Relaxed structures from a DFT study of the reaction O-SiHCl2* + H2O → O-SiHCl(OH)* + HCl (co-reactant's ligand exchange; following O-H* + SiHCl3 → O-SiHCl2* + HCl; the grafted Si is bonded to one O of the surface) on α-cristobalite SiO2(101) with 4.9 single silanols per nm²

They can include metastable forms and reference structures, such as a clean host or a free molecule. Learned potentials proposed many of the starting structures, and made any amorphous part.

A slab (Cl2H16O64Si33), relaxed in r2SCAN+rVV10 with the first 40 atoms held:
115
Lattice="12.8567 0 0 -2.0524 12.6918 0 0 0 22.5" pbc="T T F"
H 7.08 2.814 6
H 3.353 5.987 6
H -0.375 9.16 6
H 8.755 12.333 6
H 1.73 0.184 6.474
H 10.859 3.357 6.474
H 7.132 6.53 6.474
H 3.405 9.703 6.474
O 5.86 1.102 7.332
O 2.133 4.275 7.332
O 11.262 7.448 7.332
O 7.535 10.621 7.332
Si 6.589 2.542 7.355
Si 2.862 5.715 7.355
Si -0.866 8.888 7.355
Si 8.264 12.061 7.355
Si 2.254 0.295 7.843
O 9.267 0.518 7.774
Si 11.383 3.467 7.843
O 5.539 3.691 7.774
Si 7.656 6.64 7.843
O 1.812 6.864 7.774
Si 3.929 9.813 7.843
O 10.941 10.037 7.774
O 0 2.816 7.898
O 9.129 5.989 7.898
O 5.402 9.162 7.898
O 1.675 12.335 7.898
Si 5.232 0.017 8.345
O 2.383 1.84 8.29
Si 1.505 3.19 8.345
O 11.512 5.013 8.29
Si 10.634 6.363 8.345
O 7.785 8.186 8.29
Si 6.907 9.536 8.345
O 4.058 11.358 8.29
O 7.806 2.577 8.414
O 4.078 5.75 8.414
O 0.351 8.923 8.414
O 9.481 12.096 8.414
Si 9.107 1.719 8.854
O 10.408 2.676 8.863
Si 5.378 4.893 8.854
O 6.681 5.848 8.864
Si 1.65 8.064 8.852
O 2.951 9.022 8.865
Si 10.776 11.238 8.85
O -0.773 12.187 8.866
O 5.237 0.633 9.841
O 1.526 3.834 9.82
O 10.666 7.009 9.82
O 6.936 10.179 9.821
O 1.46 7.486 10.35
O 10.54 10.666 10.342
O 8.93 1.153 10.355
O 5.192 4.329 10.357
O 0.114 2.134 11.239
O 9.215 5.331 11.218
O 5.458 8.523 11.221
Si 4.601 0.413 11.307
Si 0.864 3.57 11.262
Si 9.992 6.751 11.257
Si 6.258 9.933 11.258
O 1.731 11.701 11.303
O -0.175 4.76 11.599
O 8.965 7.949 11.591
O 5.251 11.147 11.591
O 3.603 1.633 11.658
Si 9.408 1.361 11.891
Si 5.676 4.548 11.889
Si 1.928 7.677 11.888
Si 11.035 10.843 11.872
O -0.351 10.197 12.034
O 10.882 0.755 12.136
O 7.146 3.935 12.131
O 3.408 7.09 12.133
O 9.522 2.927 12.274
O 5.795 6.116 12.262
O 2.026 9.243 12.283
Si 1.172 10.607 12.349
O -1.671 12.399 12.277
O 5.768 0.408 12.425
Si 12.434 1.106 12.382
O 2.03 3.621 12.378
Si 8.694 4.307 12.37
O 11.151 6.767 12.386
Si 4.952 7.487 12.367
O 7.414 9.932 12.389
Si -0.396 5.888 12.744
Si 8.729 9.062 12.747
O 8.355 0.58 12.831
Si 3.354 2.783 12.776
O 4.629 3.775 12.848
O 0.884 6.876 12.829
O 10.001 10.057 12.836
Si 5.052 12.247 12.769
O -0.186 1.798 13.837
O 8.916 5.019 13.821
O 5.165 8.193 13.823
O 1.327 11.251 13.833
H 0.718 1.76 14.182
O 2.961 2.146 14.216
H 9.813 4.961 14.178
O -0.75 5.172 14.162
H 6.065 8.151 14.177
O 8.378 8.324 14.155
H 5.004 10.56 14.231
O 4.833 11.508 14.192
H -0.379 4.297 14.325
H 8.712 7.428 14.282
H 3.554 1.543 14.677
Si 1.674 10.884 15.364
H 2.76 9.909 15.487
Cl 0.006 10.138 16.258
Cl 2.202 12.621 16.306

A slab (Cl2H16O64Si33), relaxed in r2SCAN+rVV10 with the first 40 atoms held:
115
Lattice="12.8567 0 0 -2.0524 12.6918 0 0 0 22.5" pbc="T T F"
H 7.08 2.814 6
H 3.353 5.987 6
H -0.375 9.16 6
H 8.755 12.333 6
H 1.73 0.184 6.474
H 10.859 3.357 6.474
H 7.132 6.53 6.474
H 3.405 9.703 6.474
O 5.86 1.102 7.332
O 2.133 4.275 7.332
O 11.262 7.448 7.332
O 7.535 10.621 7.332
Si 6.589 2.542 7.355
Si 2.862 5.715 7.355
Si -0.866 8.888 7.355
Si 8.264 12.061 7.355
Si 2.254 0.295 7.843
O 9.267 0.518 7.774
Si 11.383 3.467 7.843
O 5.539 3.691 7.774
Si 7.656 6.64 7.843
O 1.812 6.864 7.774
Si 3.929 9.813 7.843
O 10.941 10.037 7.774
O 0 2.816 7.898
O 9.129 5.989 7.898
O 5.402 9.162 7.898
O 1.675 12.335 7.898
Si 5.232 0.017 8.345
O 2.383 1.84 8.29
Si 1.505 3.19 8.345
O 11.512 5.013 8.29
Si 10.634 6.363 8.345
O 7.785 8.186 8.29
Si 6.907 9.536 8.345
O 4.058 11.358 8.29
O 7.806 2.577 8.414
O 4.078 5.75 8.414
O 0.351 8.923 8.414
O 9.481 12.096 8.414
Si 10.775 11.238 8.85
Si 9.107 1.72 8.852
O 10.408 2.676 8.863
Si 5.379 4.893 8.853
O 6.681 5.848 8.863
Si 1.65 8.064 8.852
O 2.951 9.021 8.864
O -0.773 12.187 8.866
O 5.237 0.627 9.844
O 1.529 3.829 9.822
O 10.67 7.009 9.82
O 6.937 10.179 9.821
O 10.538 10.665 10.341
O 8.924 1.155 10.353
O 5.194 4.33 10.356
O 1.458 7.488 10.351
O 0.114 2.129 11.238
O 9.224 5.326 11.213
O 5.461 8.519 11.216
Si 4.608 0.404 11.314
Si 0.869 3.562 11.264
Si 9.998 6.747 11.257
Si 6.26 9.93 11.258
O 1.737 11.692 11.31
O -0.17 4.753 11.601
O 8.969 7.942 11.592
O 5.253 11.142 11.594
O 3.612 1.625 11.669
Si 9.407 1.359 11.887
Si 5.682 4.549 11.886
Si 1.929 7.675 11.889
Si 11.033 10.84 11.871
O -0.355 10.189 12.033
O 10.881 0.746 12.116
O 7.153 3.935 12.126
O 3.409 7.087 12.128
O 9.529 2.924 12.273
O 5.799 6.117 12.261
O 2.023 9.24 12.291
O -1.67 12.396 12.277
O 5.773 0.393 12.433
Si 12.429 1.099 12.376
O 2.033 3.606 12.381
Si 8.7 4.304 12.366
O 11.156 6.761 12.387
Si 4.952 7.486 12.363
O 7.417 9.925 12.387
Si 1.168 10.601 12.352
Si -0.39 5.881 12.744
Si 8.73 9.055 12.747
O 8.356 0.585 12.831
Si 3.365 2.781 12.781
O 4.637 3.777 12.847
O 0.888 6.87 12.831
O 10.002 10.053 12.837
Si 5.063 12.239 12.778
O -0.211 1.794 13.834
O 8.921 5.019 13.817
O 5.156 8.194 13.819
O 1.31 11.246 13.833
H 0.663 1.684 14.234
O 2.991 2.156 14.231
H 9.818 4.96 14.174
O -0.741 5.163 14.163
H 6.057 8.173 14.171
O 8.385 8.315 14.155
H 4.925 10.541 14.221
O 4.899 11.504 14.208
H -0.378 4.283 14.316
H 8.697 7.41 14.267
H 3.639 1.654 14.738
Si 1.043 11.232 15.415
Cl -0.903 11.714 15.768
H 1.347 9.934 16.024
Cl 2.242 12.647 16.276

A slab (Cl2H16O64Si33), relaxed in r2SCAN+rVV10 with the first 40 atoms held:
115
Lattice="12.8567 0 0 -2.0524 12.6918 0 0 0 22.5" pbc="T T F"
H 7.08 2.814 6
H 3.353 5.987 6
H -0.375 9.16 6
H 8.755 12.333 6
H 1.73 0.184 6.474
H 10.859 3.357 6.474
H 7.132 6.53 6.474
H 3.405 9.703 6.474
O 5.86 1.102 7.332
O 2.133 4.275 7.332
O 11.262 7.448 7.332
O 7.535 10.621 7.332
Si 6.589 2.542 7.355
Si 2.862 5.715 7.355
Si -0.866 8.888 7.355
Si 8.264 12.061 7.355
Si 2.254 0.295 7.843
O 9.267 0.518 7.774
Si 11.383 3.467 7.843
O 5.539 3.691 7.774
Si 7.656 6.64 7.843
O 1.812 6.864 7.774
Si 3.929 9.813 7.843
O 10.941 10.037 7.774
O 0 2.816 7.898
O 9.129 5.989 7.898
O 5.402 9.162 7.898
O 1.675 12.335 7.898
Si 5.232 0.017 8.345
O 2.383 1.84 8.29
Si 1.505 3.19 8.345
O 11.512 5.013 8.29
Si 10.634 6.363 8.345
O 7.785 8.186 8.29
Si 6.907 9.536 8.345
O 4.058 11.358 8.29
O 7.806 2.577 8.414
O 4.078 5.75 8.414
O 0.351 8.923 8.414
O 9.481 12.096 8.414
Si 9.107 1.721 8.849
O 10.408 2.677 8.863
Si 5.377 4.891 8.854
O 6.679 5.847 8.863
Si 1.649 8.066 8.855
O 2.954 9.019 8.865
Si 10.777 11.238 8.85
O -0.773 12.189 8.865
O 5.262 0.641 9.831
O 1.535 3.832 9.823
O 10.674 7.01 9.818
O 6.907 10.157 9.838
O 5.19 4.307 10.35
O 10.546 10.669 10.342
O 8.933 1.152 10.351
O 1.442 7.514 10.36
O 0.115 2.141 11.234
O 9.185 5.355 11.206
Si 9.988 6.761 11.25
Si 4.599 0.393 11.275
Si 0.876 3.571 11.266
O 5.47 8.522 11.311
Si 6.272 9.927 11.303
O 1.758 11.67 11.26
O 3.578 1.6 11.6
O -0.159 4.763 11.606
O 8.979 7.974 11.576
O 5.278 11.154 11.655
Si 9.429 1.389 11.874
Si 5.666 4.516 11.886
Si 1.921 7.686 11.899
Si 11.059 10.85 11.866
O -0.326 10.212 12.02
O 10.889 0.762 12.131
O 7.145 3.913 12.127
O 3.39 7.061 12.1
O 9.548 2.956 12.24
O 5.773 6.08 12.259
O 2.034 9.243 12.334
O -1.654 12.41 12.265
O 5.762 0.422 12.401
Si 12.443 1.109 12.374
O 2.038 3.597 12.392
Si 8.687 4.317 12.353
O 11.14 6.754 12.385
Si 4.925 7.448 12.406
O 7.448 9.94 12.413
Si 1.195 10.621 12.364
Si 3.353 2.723 12.747
Si -0.399 5.89 12.747
O 8.366 0.636 12.832
O 4.627 3.715 12.835
O 0.871 6.886 12.837
Si 8.765 9.066 12.757
O 10.032 10.071 12.841
Si 5.064 12.312 12.758
O -0.186 1.797 13.834
O 8.911 5.018 13.811
O 1.336 11.374 13.803
O 5.044 8.059 13.9
H 0.719 1.759 14.175
O 3.009 1.983 14.159
H 9.813 4.973 14.157
O -0.759 5.169 14.162
H 8.722 7.373 14.222
O 8.481 8.305 14.162
O 4.86 11.649 14.216
H 3.336 1.082 14.266
H -0.386 4.296 14.324
H 5.92 8.215 14.27
H 1.752 10.893 14.528
Si 4.926 11.256 15.762
Cl 6.573 10.134 16.144
Cl 3.257 10.155 16.225
H 4.938 12.442 16.623

A slab (Cl2H16O64Si33), relaxed in r2SCAN+rVV10 with the first 40 atoms held:
115
Lattice="12.8567 0 0 -2.0524 12.6918 0 0 0 22.5" pbc="T T F"
H 7.08 2.814 6
H 3.353 5.987 6
H -0.375 9.16 6
H 8.755 12.333 6
H 1.73 0.184 6.474
H 10.859 3.357 6.474
H 7.132 6.53 6.474
H 3.405 9.703 6.474
O 5.86 1.102 7.332
O 2.133 4.275 7.332
O 11.262 7.448 7.332
O 7.535 10.621 7.332
Si 6.589 2.542 7.355
Si 2.862 5.715 7.355
Si -0.866 8.888 7.355
Si 8.264 12.061 7.355
Si 2.254 0.294 7.843
O 9.266 0.518 7.774
Si 11.383 3.467 7.843
O 5.539 3.691 7.774
Si 7.656 6.64 7.843
O 1.812 6.864 7.774
Si 3.929 9.813 7.843
O 10.942 10.037 7.774
O 0 2.816 7.898
O 9.129 5.989 7.898
O 5.402 9.162 7.898
O 1.675 12.335 7.898
Si 5.232 0.017 8.345
O 2.383 1.84 8.29
Si 1.505 3.19 8.345
O 11.512 5.013 8.29
Si 10.634 6.363 8.345
O 7.785 8.186 8.29
Si 6.907 9.536 8.345
O 4.058 11.358 8.29
O 7.806 2.577 8.414
O 4.078 5.75 8.414
O 0.351 8.923 8.414
O 9.48 12.096 8.414
Si 9.109 1.721 8.849
Si 10.776 11.237 8.85
O 10.408 2.678 8.863
Si 5.378 4.891 8.853
O 6.679 5.848 8.863
Si 1.65 8.065 8.856
O 2.953 9.021 8.864
O -0.774 12.189 8.866
O 5.249 0.636 9.837
O 1.533 3.836 9.821
O 10.667 7.016 9.817
O 6.91 10.17 9.83
O 5.198 4.297 10.345
O 10.537 10.662 10.338
O 8.943 1.15 10.35
O 1.46 7.502 10.359
O 0.121 2.146 11.24
O 9.191 5.362 11.21
Si 4.594 0.411 11.292
Si 0.874 3.58 11.265
Si 9.99 6.77 11.253
O 5.466 8.544 11.302
Si 6.269 9.946 11.291
O 1.742 11.695 11.291
O 3.593 1.631 11.628
O -0.163 4.771 11.602
O 8.977 7.977 11.592
O 5.276 11.175 11.638
Si 9.441 1.393 11.872
Si 5.684 4.526 11.874
Si 1.935 7.688 11.898
Si 11.061 10.843 11.858
O -0.329 10.192 12.002
O 10.9 0.764 12.137
O 7.156 3.914 12.126
O 3.406 7.075 12.129
O 9.562 2.961 12.228
O 5.799 6.096 12.213
O -1.647 12.403 12.248
O 2.037 9.248 12.314
O 5.766 0.432 12.412
Si 12.457 1.105 12.377
O 2.038 3.622 12.388
Si 8.698 4.319 12.354
O 11.147 6.768 12.384
Si 4.95 7.458 12.399
O 7.45 9.97 12.395
Si 1.185 10.617 12.366
Si -0.394 5.9 12.743
O 8.372 0.648 12.828
Si 3.359 2.768 12.761
O 4.638 3.753 12.838
O 0.882 6.888 12.835
Si 8.754 9.086 12.753
O 10.035 10.071 12.844
Si 5.073 12.323 12.751
O -0.158 1.774 13.842
O 8.925 5.007 13.815
O 1.317 11.338 13.817
O 5.129 8.046 13.897
H 0.751 1.737 14.172
O 2.987 2.087 14.19
H 9.832 4.968 14.152
O -0.759 5.187 14.162
H 6.031 8.177 14.211
O 8.411 8.354 14.165
O 4.923 11.619 14.205
H 8.721 7.449 14.283
H -0.352 4.336 14.354
H 3.54 1.365 14.512
H 1.545 10.795 14.578
Si 4.462 11.681 15.735
Cl 5.479 0.72 16.088
Cl 3.242 10.095 16.158
H 5.606 11.627 16.646

A slab (Cl2H18O65Si33), relaxed in r2SCAN+rVV10 with the first 40 atoms held:
118
Lattice="12.8567 0 0 -2.0524 12.6918 0 0 0 25" pbc="T T F"
H 7.08 2.814 6
H 3.353 5.987 6
H -0.375 9.16 6
H 8.755 12.333 6
H 1.73 0.184 6.474
H 10.859 3.357 6.474
H 7.132 6.53 6.474
H 3.405 9.703 6.474
O 5.86 1.102 7.332
O 2.133 4.275 7.332
O 11.262 7.448 7.332
O 7.535 10.621 7.332
Si 6.589 2.542 7.355
Si 2.862 5.715 7.355
Si -0.866 8.888 7.355
Si 8.264 12.061 7.355
Si 2.254 0.294 7.843
O 9.266 0.518 7.774
Si 11.383 3.467 7.843
O 5.539 3.691 7.774
Si 7.656 6.64 7.843
O 1.812 6.864 7.774
Si 3.929 9.813 7.843
O 10.942 10.037 7.774
O 0 2.816 7.898
O 9.129 5.989 7.898
O 5.402 9.162 7.898
O 1.675 12.335 7.898
Si 5.232 0.017 8.345
O 2.383 1.84 8.29
Si 1.505 3.19 8.345
O 11.512 5.013 8.29
Si 10.634 6.363 8.345
O 7.785 8.186 8.29
Si 6.907 9.536 8.345
O 4.058 11.358 8.29
O 7.806 2.577 8.414
O 4.078 5.75 8.414
O 0.351 8.923 8.414
O 9.48 12.096 8.414
Si 9.104 1.721 8.845
Si 5.382 4.894 8.844
O 10.409 2.672 8.865
O 6.679 5.853 8.862
Si 1.649 8.064 8.858
O 2.951 9.022 8.864
Si 10.774 11.237 8.85
O -0.773 12.185 8.867
O 5.236 0.614 9.85
O 1.559 3.796 9.842
O 10.685 7.022 9.814
O 6.925 10.178 9.826
O 8.878 1.156 10.338
O 5.226 4.293 10.331
O 10.518 10.667 10.338
O 1.468 7.498 10.362
O 9.279 5.31 11.193
Si 4.619 0.399 11.324
O 0.152 2.102 11.268
Si 0.918 3.523 11.297
Si 10.038 6.738 11.257
O 5.464 8.55 11.269
Si 6.289 9.938 11.285
O 1.77 11.684 11.372
O -0.114 4.723 11.624
O 8.994 7.913 11.615
O 3.636 1.628 11.682
O 5.302 11.165 11.65
Si 9.457 1.353 11.835
Si 5.754 4.55 11.838
Si 1.96 7.66 11.899
O -0.326 10.166 11.942
Si 11.057 10.816 11.854
O 10.905 0.672 11.956
O 7.216 3.915 12.089
O 3.44 7.054 12.104
O 9.613 2.911 12.229
O 5.871 6.122 12.163
Si 8.766 4.28 12.339
O 2.05 9.22 12.332
O -1.65 12.361 12.304
O 5.81 0.432 12.425
Si 12.422 1.058 12.37
O 2.069 3.554 12.441
O 11.205 6.743 12.377
Si 4.98 7.455 12.368
O 7.469 9.925 12.388
Si 1.169 10.571 12.385
O 8.42 0.622 12.84
Si 3.451 2.797 12.79
O 4.703 3.811 12.813
Si -0.35 5.858 12.755
O 0.929 6.845 12.845
Si 8.768 9.039 12.758
O 10.055 10.015 12.841
Si 5.111 12.313 12.762
O 12.524 1.729 13.831
O 8.981 4.973 13.799
O 5.159 8.037 13.868
O 1.161 11.198 13.89
H 9.883 4.932 14.148
O -0.723 5.143 14.17
H 6.064 8.151 14.186
O 8.413 8.322 14.175
O 4.944 11.612 14.217
O 3.32 2.186 14.297
H -0.373 4.257 14.322
H 8.726 7.419 14.301
H 0.235 1.221 14.478
H 1.68 10.755 14.572
H 4.153 1.94 14.718
H -0.336 12.334 14.863
H 2.116 1.082 15.094
O 1.416 0.443 15.316
Si 4.605 11.715 15.774
Cl 5.837 0.855 16.201
Cl 3.247 10.266 16.263
H 5.79 11.537 16.614

A slab (Cl2H18O65Si33), relaxed in r2SCAN+rVV10 with the first 40 atoms held:
118
Lattice="12.8567 0 0 -2.0524 12.6918 0 0 0 25" pbc="T T F"
H 7.08 2.814 6
H 3.353 5.987 6
H -0.375 9.16 6
H 8.755 12.333 6
H 1.73 0.184 6.474
H 10.859 3.357 6.474
H 7.132 6.53 6.474
H 3.405 9.703 6.474
O 5.86 1.102 7.332
O 2.133 4.275 7.332
O 11.262 7.448 7.332
O 7.535 10.621 7.332
Si 6.589 2.542 7.355
Si 2.862 5.715 7.355
Si -0.866 8.888 7.355
Si 8.264 12.061 7.355
Si 2.254 0.294 7.843
O 9.266 0.518 7.774
Si 11.383 3.467 7.843
O 5.539 3.691 7.774
Si 7.656 6.64 7.843
O 1.812 6.864 7.774
Si 3.929 9.813 7.843
O 10.942 10.037 7.774
O 0 2.816 7.898
O 9.129 5.989 7.898
O 5.402 9.162 7.898
O 1.675 12.335 7.898
Si 5.232 0.017 8.345
O 2.383 1.84 8.29
Si 1.505 3.19 8.345
O 11.512 5.013 8.29
Si 10.634 6.363 8.345
O 7.785 8.186 8.29
Si 6.907 9.536 8.345
O 4.058 11.358 8.29
O 7.806 2.577 8.414
O 4.078 5.75 8.414
O 0.351 8.923 8.414
O 9.48 12.096 8.414
Si 9.11 1.723 8.846
O 10.408 2.68 8.862
Si 5.378 4.892 8.853
O 6.679 5.85 8.864
Si 1.648 8.063 8.85
O 2.953 9.017 8.866
Si 10.777 11.237 8.854
O -0.774 12.19 8.864
O 5.253 0.63 9.839
O 1.54 3.833 9.822
O 10.671 7.014 9.818
O 6.896 10.17 9.833
O 8.946 1.152 10.345
O 1.443 7.463 10.336
O 10.55 10.669 10.347
O 5.195 4.318 10.353
O 0.131 2.135 11.234
O 9.187 5.36 11.205
Si 4.594 0.399 11.293
Si 0.883 3.568 11.266
Si 9.992 6.764 11.253
O 5.467 8.531 11.304
Si 6.265 9.943 11.298
O 1.733 11.692 11.29
O 3.598 1.628 11.619
O -0.158 4.757 11.601
O 8.982 7.973 11.591
O 5.262 11.151 11.679
Si 9.443 1.397 11.867
Si 5.681 4.524 11.886
Si 1.92 7.668 11.868
Si 11.07 10.844 11.873
O -0.321 10.199 12.028
O 10.902 0.767 12.131
O 7.156 3.918 12.125
O 3.392 7.042 12.098
O 9.565 2.965 12.228
O 2.056 9.23 12.237
O 5.793 6.094 12.258
O -1.649 12.403 12.274
O 5.76 0.423 12.419
Si 12.457 1.106 12.378
O 2.042 3.609 12.394
Si 8.698 4.319 12.353
O 11.147 6.751 12.386
Si 4.923 7.445 12.376
O 7.447 9.956 12.398
Si 1.206 10.602 12.377
Si -0.391 5.884 12.743
O 8.369 0.653 12.808
Si 3.364 2.751 12.764
O 4.637 3.746 12.844
O 0.878 6.885 12.829
Si 8.758 9.079 12.755
O 10.035 10.066 12.845
Si 5.071 12.326 12.773
O -0.167 1.802 13.834
O 8.919 5.016 13.811
O 5.04 8.072 13.885
O 1.389 11.221 13.854
H 0.733 1.74 14.185
O 3.005 2.059 14.19
H 9.817 4.96 14.166
O -0.733 5.163 14.163
H 5.936 8.232 14.212
O 8.405 8.34 14.161
O 4.937 11.669 14.25
H -0.39 4.272 14.298
H 8.711 7.433 14.275
H 3.539 1.315 14.493
H 1.947 10.687 14.458
H 3.702 9.1 14.76
O 3.048 9.585 15.294
Si 4.933 12.044 15.819
H 2.634 8.92 15.852
Cl 8.446 0.72 16.211
Cl 5.195 0.203 16.33
H 5.173 10.858 16.637

A slab (Cl2H18O65Si33), relaxed in r2SCAN+rVV10 with the first 40 atoms held:
118
Lattice="12.8567 0 0 -2.0524 12.6918 0 0 0 25" pbc="T T F"
H 7.08 2.814 6
H 3.353 5.987 6
H -0.375 9.16 6
H 8.755 12.333 6
H 1.73 0.184 6.474
H 10.859 3.357 6.474
H 7.132 6.53 6.474
H 3.405 9.703 6.474
O 5.86 1.102 7.332
O 2.133 4.275 7.332
O 11.262 7.448 7.332
O 7.535 10.621 7.332
Si 6.589 2.542 7.355
Si 2.862 5.715 7.355
Si -0.866 8.888 7.355
Si 8.264 12.061 7.355
Si 2.254 0.294 7.843
O 9.266 0.518 7.774
Si 11.383 3.467 7.843
O 5.539 3.691 7.774
Si 7.656 6.64 7.843
O 1.812 6.864 7.774
Si 3.929 9.813 7.843
O 10.942 10.037 7.774
O 0 2.816 7.898
O 9.129 5.989 7.898
O 5.402 9.162 7.898
O 1.675 12.335 7.898
Si 5.232 0.017 8.345
O 2.383 1.84 8.29
Si 1.505 3.19 8.345
O 11.512 5.013 8.29
Si 10.634 6.363 8.345
O 7.785 8.186 8.29
Si 6.907 9.536 8.345
O 4.058 11.358 8.29
O 7.806 2.577 8.414
O 4.078 5.75 8.414
O 0.351 8.923 8.414
O 9.48 12.096 8.414
Si 9.11 1.724 8.842
O 10.408 2.68 8.863
Si 5.377 4.892 8.856
O 6.679 5.849 8.863
Si 1.647 8.064 8.852
O 2.954 9.016 8.866
Si 10.777 11.237 8.854
O -0.774 12.19 8.864
O 5.274 0.619 9.844
O 1.538 3.83 9.824
O 10.67 7.017 9.816
O 6.895 10.162 9.837
O 8.945 1.148 10.338
O 1.427 7.482 10.343
O 10.546 10.674 10.349
O 5.195 4.321 10.358
O 0.126 2.128 11.232
O 9.165 5.376 11.196
Si 9.986 6.771 11.249
Si 4.598 0.368 11.286
Si 0.882 3.561 11.268
O 5.466 8.521 11.312
Si 6.267 9.929 11.302
O 1.735 11.663 11.259
O 3.599 1.598 11.599
O -0.159 4.746 11.608
O 8.984 7.985 11.588
O 5.273 11.149 11.68
Si 9.441 1.414 11.852
Si 5.668 4.518 11.897
Si 1.905 7.668 11.878
Si 11.063 10.846 11.876
O -0.329 10.201 12.029
O 10.89 0.772 12.132
O 7.148 3.921 12.137
O 3.377 7.039 12.077
O 9.568 2.983 12.202
Si 8.692 4.331 12.346
O 5.767 6.084 12.287
O 2.039 9.225 12.28
O -1.658 12.405 12.282
O 5.741 0.371 12.442
Si 12.447 1.107 12.379
O 2.046 3.584 12.392
O 11.138 6.742 12.381
Si 4.902 7.442 12.387
O 7.443 9.946 12.406
Si 1.198 10.607 12.376
Si -0.403 5.876 12.745
O 8.346 0.699 12.796
Si 3.361 2.712 12.751
O 4.63 3.712 12.843
O 0.868 6.871 12.83
Si 8.758 9.077 12.766
Si 5.083 12.324 12.77
O 10.029 10.073 12.852
O -0.186 1.806 13.835
O 8.928 5.015 13.808
O 1.391 11.284 13.829
O 4.978 8.082 13.888
H 9.838 4.98 14.139
H 0.715 1.756 14.185
O 3.018 1.969 14.16
O -0.768 5.154 14.16
O 8.424 8.328 14.168
H 3.357 1.073 14.281
H -0.41 4.272 14.312
H 8.721 7.416 14.27
H 5.858 8.238 14.255
O 5.048 11.708 14.281
H 1.882 10.7 14.464
H 3.439 9.08 14.743
O 2.769 9.524 15.288
Cl 7.907 11.752 15.302
Si 5.919 12.029 15.607
H 3.277 9.879 16.026
H 7.737 0.7 16.095
Cl 5.322 10.713 17.061

A slab (Cl2H18O65Si33), relaxed in r2SCAN+rVV10 with the first 40 atoms held:
118
Lattice="12.8567 0 0 -2.0524 12.6918 0 0 0 25" pbc="T T F"
H 7.08 2.814 6
H 3.353 5.987 6
H -0.375 9.16 6
H 8.755 12.333 6
H 1.73 0.184 6.474
H 10.859 3.357 6.474
H 7.132 6.53 6.474
H 3.405 9.703 6.474
O 5.86 1.102 7.332
O 2.133 4.275 7.332
O 11.262 7.448 7.332
O 7.535 10.621 7.332
Si 6.589 2.542 7.355
Si 2.862 5.715 7.355
Si -0.866 8.888 7.355
Si 8.264 12.061 7.355
Si 2.254 0.294 7.843
O 9.266 0.518 7.774
Si 11.383 3.467 7.843
O 5.539 3.691 7.774
Si 7.656 6.64 7.843
O 1.812 6.864 7.774
Si 3.929 9.813 7.843
O 10.942 10.037 7.774
O 0 2.816 7.898
O 9.129 5.989 7.898
O 5.402 9.162 7.898
O 1.675 12.335 7.898
Si 5.232 0.017 8.345
O 2.383 1.84 8.29
Si 1.505 3.19 8.345
O 11.512 5.013 8.29
Si 10.634 6.363 8.345
O 7.785 8.186 8.29
Si 6.907 9.536 8.345
O 4.058 11.358 8.29
O 7.806 2.577 8.414
O 4.078 5.75 8.414
O 0.351 8.923 8.414
O 9.48 12.096 8.414
Si 9.104 1.72 8.845
Si 5.382 4.894 8.843
Si 10.775 11.237 8.849
O 10.409 2.672 8.865
O 6.68 5.852 8.863
Si 1.65 8.065 8.858
O 2.953 9.02 8.862
O -0.775 12.189 8.866
O 5.244 0.628 9.841
O 1.548 3.794 9.845
O 10.677 7.02 9.816
O 6.919 10.181 9.825
O 8.884 1.147 10.336
O 5.224 4.291 10.331
O 10.534 10.658 10.335
O 1.469 7.494 10.359
O 9.27 5.325 11.216
Si 4.615 0.398 11.309
O 0.11 2.139 11.291
Si 0.903 3.546 11.301
Si 10.03 6.753 11.263
O 5.475 8.552 11.279
Si 6.283 9.949 11.287
O 1.773 11.684 11.336
O -0.104 4.762 11.635
O 8.993 7.934 11.62
O 3.621 1.627 11.656
O 5.291 11.171 11.651
Si 9.444 1.349 11.839
Si 5.751 4.547 11.838
Si 1.97 7.69 11.891
Si 11.074 10.82 11.85
O 10.893 0.665 11.986
O -0.315 10.172 11.972
O 7.212 3.912 12.095
O 3.441 7.058 12.098
O 9.61 2.909 12.218
O 5.866 6.117 12.165
Si 8.761 4.278 12.347
O 2.078 9.249 12.288
O -1.637 12.376 12.269
O 5.798 0.448 12.417
Si 12.415 1.053 12.364
O 2.059 3.553 12.444
O 11.197 6.767 12.382
Si 4.98 7.456 12.372
O 7.468 9.95 12.386
Si 1.19 10.593 12.397
O 8.402 0.625 12.841
Si 3.443 2.791 12.764
O 4.696 3.802 12.809
Si -0.344 5.905 12.758
O 0.932 6.89 12.845
Si 8.768 9.067 12.757
O 10.055 10.043 12.84
Si 5.089 12.315 12.767
O 12.547 1.694 13.847
O 8.977 4.944 13.819
O 5.157 8.025 13.876
O 1.301 11.165 13.9
H 9.884 4.914 14.156
O -0.714 5.202 14.183
H 6.058 8.153 14.196
O 8.413 8.366 14.182
O 4.914 11.623 14.219
O 3.318 2.152 14.271
H 8.773 7.489 14.347
H 0.595 11.706 14.294
H -0.284 4.365 14.385
H 0.204 1.157 14.48
H 4.163 1.892 14.662
H 2.242 0.996 14.955
O 1.626 0.266 15.193
Si 4.568 11.662 15.779
H 1.722 0.132 16.14
Cl 5.551 0.687 16.216
Cl 3.476 10.056 16.328
H 5.79 11.724 16.587
